Relaxed structures from a DFT study of Hf(NMe2)4 adsorbed on TiN(111), with a full layer of NH in the places of the next N

They can include metastable forms and reference structures, such as a clean host or a free molecule. Learned potentials proposed many of the starting structures, and made any amorphous part.

A slab (C8H43HfN80O19Ti76), relaxed in rev-vdW-DF2 with the first 76 atoms held:
227
Lattice="13.0385 0 0 -6.5193 11.2917 0 0 0 34.0476" pbc="T T F"
O 1.715 0.198 5.007
O 6.863 0.792 5.007
O 12.009 1.387 5.007
O 4.118 1.981 5.007
O 9.264 2.576 5.007
O 1.373 3.169 5.007
O 6.519 3.764 5.007
O -1.373 4.358 5.007
O 3.774 4.953 5.007
O 8.921 5.547 5.007
O 1.029 6.142 5.007
O 6.177 6.735 5.007
O -1.715 7.329 5.007
O 3.431 7.924 5.007
O -4.46 8.518 5.007
O 0.686 9.113 5.007
O 5.833 9.707 5.007
O -2.059 10.301 5.007
O 3.088 10.895 5.007
Ti 3.431 0.397 5.958
Ti 8.578 0.99 5.958
Ti 0.686 1.585 5.958
Ti 5.833 2.179 5.958
Ti 10.979 2.773 5.958
Ti 3.088 3.368 5.958
Ti 8.234 3.962 5.958
Ti 0.344 4.556 5.958
Ti 5.49 5.15 5.958
Ti -2.401 5.745 5.958
Ti 2.745 6.339 5.958
Ti 7.892 6.934 5.958
Ti 0 7.527 5.958
Ti 5.147 8.122 5.958
Ti -2.745 8.716 5.958
Ti 2.401 9.311 5.958
Ti -5.49 9.905 5.958
Ti -0.344 10.5 5.958
Ti 4.804 11.094 5.958
N 0 0 7.18
N 5.147 0.595 7.18
N 10.293 1.189 7.18
N 2.401 1.782 7.18
N 7.549 2.377 7.18
N -0.344 2.971 7.18
N 4.804 3.566 7.18
N 9.951 4.16 7.18
N 2.059 4.755 7.18
N 7.205 5.348 7.18
N -0.686 5.943 7.18
N 4.46 6.537 7.18
N -3.431 7.132 7.18
N 1.715 7.726 7.18
N 6.863 8.321 7.18
N -1.029 8.915 7.18
N 4.118 9.508 7.18
N -3.774 10.103 7.18
N 1.373 10.697 7.18
Ti 1.715 0.198 8.401
Ti 6.863 0.792 8.401
Ti 12.009 1.387 8.401
Ti 4.118 1.981 8.401
Ti 9.264 2.576 8.401
Ti 1.373 3.169 8.401
Ti 6.519 3.764 8.401
Ti -1.373 4.358 8.401
Ti 3.774 4.953 8.401
Ti 8.921 5.547 8.401
Ti 1.029 6.142 8.401
Ti 6.177 6.735 8.401
Ti -1.715 7.329 8.401
Ti 3.431 7.924 8.401
Ti -4.46 8.518 8.401
Ti 0.686 9.113 8.401
Ti 5.833 9.707 8.401
Ti -2.059 10.301 8.401
Ti 3.088 10.895 8.401
N 3.431 0.397 9.623
N 8.58 0.991 9.622
N 0.687 1.585 9.623
N 5.832 2.18 9.622
N 10.98 2.773 9.623
N 3.089 3.368 9.623
N 8.235 3.963 9.623
N 0.343 4.556 9.623
N 5.49 5.151 9.623
N -2.402 5.745 9.623
N 2.746 6.34 9.623
N 7.893 6.933 9.623
N 0 7.528 9.623
N 5.147 8.122 9.622
N -2.744 8.716 9.623
N 2.402 9.311 9.623
N -5.489 9.905 9.622
N -0.343 10.498 9.622
N 4.804 11.094 9.623
Ti 5.149 0.594 10.844
Ti 10.296 1.189 10.85
Ti 2.404 1.784 10.848
Ti 7.549 2.377 10.844
Ti -0.342 2.969 10.848
Ti 9.951 4.16 10.847
Ti 2.062 4.755 10.847
Ti 7.207 5.349 10.846
Ti -0.687 5.945 10.848
Ti 4.463 6.538 10.85
Ti 1.717 7.727 10.847
Ti 6.864 8.321 10.845
Ti 4.118 9.509 10.846
Ti -3.773 10.104 10.846
Ti 1.374 10.699 10.844
Ti 0.001 -0.001 10.851
Ti 4.804 3.568 10.85
Ti -3.431 7.133 10.851
Ti -1.028 8.913 10.851
N 1.717 0.199 12.067
N 6.862 0.793 12.061
N 12.009 1.387 12.071
N 4.115 1.982 12.067
N 9.266 2.577 12.066
N 1.375 3.168 12.066
N 6.521 3.766 12.065
N -1.375 4.357 12.065
N 3.774 4.952 12.071
N 8.921 5.545 12.067
N 1.029 6.144 12.065
N 6.177 6.735 12.065
N -1.714 7.329 12.072
N 3.431 7.925 12.066
N -4.46 8.519 12.065
N 0.687 9.11 12.067
N 5.833 9.707 12.065
N -2.06 10.302 12.065
N 3.089 10.893 12.065
Ti 3.433 0.396 13.299
Ti 8.574 0.992 13.287
Ti 0.685 1.584 13.302
Ti 5.834 2.178 13.289
Ti 10.985 2.774 13.309
Ti 3.085 3.373 13.312
Ti 8.235 3.962 13.3
Ti 0.344 4.555 13.283
Ti 5.488 5.152 13.301
Ti -2.4 5.746 13.301
Ti 2.747 6.339 13.297
Ti 7.887 6.933 13.293
Ti -0.001 7.523 13.313
Ti 5.149 8.128 13.293
Ti -2.743 8.715 13.301
Ti 2.402 9.312 13.3
Ti -5.484 9.901 13.292
Ti -0.34 10.503 13.287
Ti 4.805 11.095 13.302
N 5.149 0.594 14.378
N 10.287 1.187 14.373
N 2.402 1.783 14.386
N 7.548 2.376 14.378
N -0.341 2.976 14.38
N 4.808 3.562 14.376
N 9.952 4.16 14.386
N 2.053 4.755 14.378
N 7.205 5.349 14.383
N -0.683 5.937 14.378
N 4.462 6.541 14.379
N -3.433 7.131 14.379
N 1.717 7.724 14.387
N 6.863 8.32 14.38
N -1.027 8.921 14.373
N 4.119 9.509 14.384
N -3.773 10.102 14.383
N 1.372 10.699 14.378
N -6.516 11.289 14.379
H 5.16 0.593 15.402
H 10.231 1.175 15.393
H 2.406 1.775 15.409
H 7.545 2.368 15.402
H -0.272 2.998 15.404
H 4.845 3.535 15.397
H 9.96 4.161 15.41
H 1.987 4.824 15.399
H 7.205 5.349 15.408
H -0.693 5.841 15.399
H 4.48 6.581 15.401
H -3.476 7.131 15.402
H 1.733 7.71 15.411
H 6.865 8.318 15.404
H -1.002 8.977 15.394
H 4.121 9.506 15.408
H -3.769 10.096 15.408
H 1.371 10.704 15.402
H -6.488 11.237 15.401
H 11.864 1.225 16.68
H 3.899 4.956 16.747
H -1.666 7.497 16.666
H 3.069 3.43 17.095
H 0.021 7.492 17.216
H 1.273 1.042 17.261
H 10.931 2.59 17.327
H -3.154 5.549 17.295
C 3.347 4.402 17.531
C -1.008 7.247 17.52
C 11.722 1.865 17.572
H 2.945 7.093 17.641
N -0.085 2.543 17.935
N -1.124 5.847 17.88
N 2.172 5.135 17.965
C 0.991 1.594 18.181
C -2.5 5.489 18.19
H 11.357 1.216 18.396
H 4.054 4.222 18.369
H -1.294 7.912 18.364
H 1.898 2.104 18.55
Hf 0.286 4.482 18.454
C 2.536 6.457 18.453
H -2.565 4.458 18.58
H 0.706 0.842 18.945
H 1.662 6.986 18.87
H -2.931 6.156 18.965
H 3.301 6.406 19.255
N 0.117 4.535 20.502
H -0.262 6.614 20.541
H 0.424 2.474 20.845
C -0.102 5.771 21.231
C 0.276 3.411 21.403
H -0.997 5.705 21.885
H 0.757 6.028 21.886
H -0.617 3.276 22.049
H 1.146 3.541 22.082

A slab (C8H43HfN80O19Ti76), relaxed in vdW-DF2 with the first 76 atoms held:
227
Lattice="13.3432 0 0 -6.6716 11.5556 0 0 0 34.8432" pbc="T T F"
O 1.756 0.203 5.124
O 7.023 0.811 5.124
O 12.289 1.419 5.124
O 4.214 2.027 5.124
O 9.48 2.636 5.124
O 1.405 3.243 5.124
O 6.671 3.852 5.124
O -1.405 4.46 5.124
O 3.862 5.069 5.124
O 9.13 5.676 5.124
O 1.054 6.285 5.124
O 6.321 6.893 5.124
O -1.756 7.5 5.124
O 3.511 8.109 5.124
O -4.564 8.717 5.124
O 0.702 9.326 5.124
O 5.97 9.933 5.124
O -2.107 10.542 5.124
O 3.16 11.15 5.124
Ti 3.511 0.406 6.098
Ti 8.778 1.014 6.098
Ti 0.702 1.622 6.098
Ti 5.97 2.23 6.098
Ti 11.236 2.838 6.098
Ti 3.16 3.446 6.098
Ti 8.427 4.055 6.098
Ti 0.351 4.663 6.098
Ti 5.618 5.271 6.098
Ti -2.457 5.879 6.098
Ti 2.809 6.487 6.098
Ti 8.076 7.096 6.098
Ti 0 7.703 6.098
Ti 5.267 8.312 6.098
Ti -2.809 8.92 6.098
Ti 2.458 9.529 6.098
Ti -5.618 10.136 6.098
Ti -0.352 10.745 6.098
Ti 4.916 11.353 6.098
N 0 0 7.348
N 5.268 0.609 7.348
N 10.534 1.216 7.348
N 2.458 1.824 7.348
N 7.725 2.433 7.348
N -0.352 3.041 7.348
N 4.916 3.649 7.348
N 10.183 4.257 7.348
N 2.107 4.866 7.348
N 7.373 5.473 7.348
N -0.702 6.082 7.348
N 4.564 6.69 7.348
N -3.511 7.299 7.348
N 1.756 7.906 7.348
N 7.023 8.515 7.348
N -1.054 9.123 7.348
N 4.214 9.73 7.348
N -3.862 10.339 7.348
N 1.405 10.947 7.348
Ti 1.756 0.203 8.597
Ti 7.023 0.811 8.597
Ti 12.289 1.419 8.597
Ti 4.214 2.027 8.597
Ti 9.48 2.636 8.597
Ti 1.405 3.243 8.597
Ti 6.671 3.852 8.597
Ti -1.405 4.46 8.597
Ti 3.862 5.069 8.597
Ti 9.13 5.676 8.597
Ti 1.054 6.285 8.597
Ti 6.321 6.893 8.597
Ti -1.756 7.5 8.597
Ti 3.511 8.109 8.597
Ti -4.564 8.717 8.597
Ti 0.702 9.326 8.597
Ti 5.97 9.933 8.597
Ti -2.107 10.542 8.597
Ti 3.16 11.15 8.597
N 3.511 0.406 9.847
N 8.779 1.014 9.846
N 0.703 1.621 9.847
N 5.969 2.231 9.846
N 11.236 2.838 9.847
N 3.161 3.446 9.847
N 8.427 4.055 9.847
N 0.351 4.663 9.846
N 5.618 5.271 9.847
N -2.458 5.879 9.847
N 2.81 6.488 9.847
N 8.076 7.095 9.847
N 0 7.704 9.847
N 5.267 8.312 9.847
N -2.808 8.92 9.847
N 2.458 9.528 9.847
N -5.618 10.136 9.847
N -0.351 10.744 9.846
N 4.916 11.353 9.847
Ti 5.269 0.608 11.098
Ti 10.536 1.217 11.103
Ti 2.459 1.825 11.101
Ti 7.724 2.432 11.098
Ti -0.351 3.038 11.099
Ti 4.916 3.651 11.103
Ti 10.183 4.256 11.101
Ti 2.11 4.866 11.099
Ti 7.375 5.473 11.1
Ti -0.703 6.084 11.099
Ti 4.567 6.691 11.103
Ti -3.512 7.299 11.103
Ti 1.756 7.907 11.1
Ti 7.024 8.514 11.099
Ti -1.053 9.121 11.103
Ti 4.213 9.73 11.1
Ti -3.861 10.34 11.1
Ti 1.406 10.949 11.098
Ti -6.671 11.554 11.103
N 1.757 0.203 12.346
N 7.022 0.811 12.342
N 12.29 1.419 12.349
N 4.213 2.028 12.346
N 9.481 2.637 12.345
N 1.407 3.242 12.343
N 6.673 3.853 12.345
N -1.407 4.458 12.342
N 3.862 5.068 12.348
N 9.13 5.675 12.346
N 1.053 6.287 12.342
N 6.321 6.892 12.346
N -1.755 7.5 12.349
N 3.511 8.11 12.345
N -4.564 8.717 12.345
N 0.703 9.323 12.346
N 5.969 9.933 12.345
N -2.108 10.542 12.344
N 3.16 11.148 12.344
Ti 3.513 0.405 13.615
Ti 8.775 1.014 13.605
Ti 0.701 1.621 13.616
Ti 5.97 2.229 13.607
Ti 11.241 2.839 13.624
Ti 3.158 3.451 13.625
Ti 8.428 4.054 13.616
Ti 0.352 4.662 13.594
Ti 5.617 5.273 13.616
Ti -2.456 5.88 13.615
Ti 2.81 6.487 13.612
Ti 8.073 7.094 13.612
Ti -0.001 7.699 13.628
Ti 5.269 8.317 13.611
Ti -2.807 8.918 13.615
Ti 2.457 9.529 13.616
Ti -5.613 10.133 13.61
Ti -0.349 10.747 13.605
Ti 4.917 11.354 13.616
N 5.268 0.608 14.692
N 10.529 1.215 14.688
N 2.458 1.825 14.698
N 7.725 2.431 14.693
N -0.348 3.045 14.69
N 4.919 3.646 14.691
N 10.185 4.256 14.7
N 2.101 4.867 14.688
N 7.374 5.473 14.697
N -0.7 6.074 14.688
N 4.565 6.692 14.693
N -3.512 7.297 14.694
N 1.756 7.904 14.701
N 7.023 8.515 14.695
N -1.052 9.127 14.689
N 4.214 9.731 14.697
N -3.861 10.338 14.696
N 1.404 10.948 14.692
N -6.67 11.553 14.692
H 5.276 0.606 15.712
H 10.491 1.206 15.706
H 2.462 1.819 15.717
H 7.723 2.426 15.712
H -0.293 3.07 15.708
H 4.944 3.63 15.708
H 10.188 4.261 15.719
H 2.05 4.917 15.705
H 7.374 5.474 15.717
H -0.701 5.992 15.705
H 4.573 6.716 15.712
H -3.531 7.297 15.713
H 1.768 7.895 15.721
H 7.025 8.513 15.714
H -1.039 9.162 15.707
H 4.216 9.729 15.717
H -3.859 10.333 15.716
H 1.402 10.952 15.712
H 6.688 11.52 15.711
H 12.137 1.313 17.093
H -1.535 7.636 17.119
H 3.938 5.062 17.174
H 3.101 3.546 17.511
H 1.269 1.053 17.572
H -3.127 5.757 17.657
H 0.132 7.538 17.692
H 11.271 2.68 17.797
C 12.042 1.932 17.994
C 3.406 4.498 17.953
C -0.906 7.345 17.972
H 3.049 7.199 18.147
N -0.024 2.578 18.336
N -1.099 5.927 18.313
N 2.239 5.245 18.445
C 1.045 1.577 18.514
C -2.521 5.636 18.569
H 11.692 1.281 18.811
H 4.127 4.29 18.761
H -1.169 8.004 18.815
H 1.971 2.049 18.858
Hf 0.332 4.537 18.913
H -2.653 4.608 18.92
C 2.65 6.566 18.955
H 0.764 0.818 19.259
H -2.939 6.303 19.339
H 1.803 7.098 19.399
H 3.428 6.48 19.728
N 0.12 4.514 20.991
H -0.036 6.626 21.121
H 0.206 2.418 21.27
C 0.014 5.752 21.777
C 0.143 3.333 21.863
H -0.893 5.756 22.402
H -0.768 3.271 22.479
H 0.875 5.886 22.45
H 1 3.35 22.553
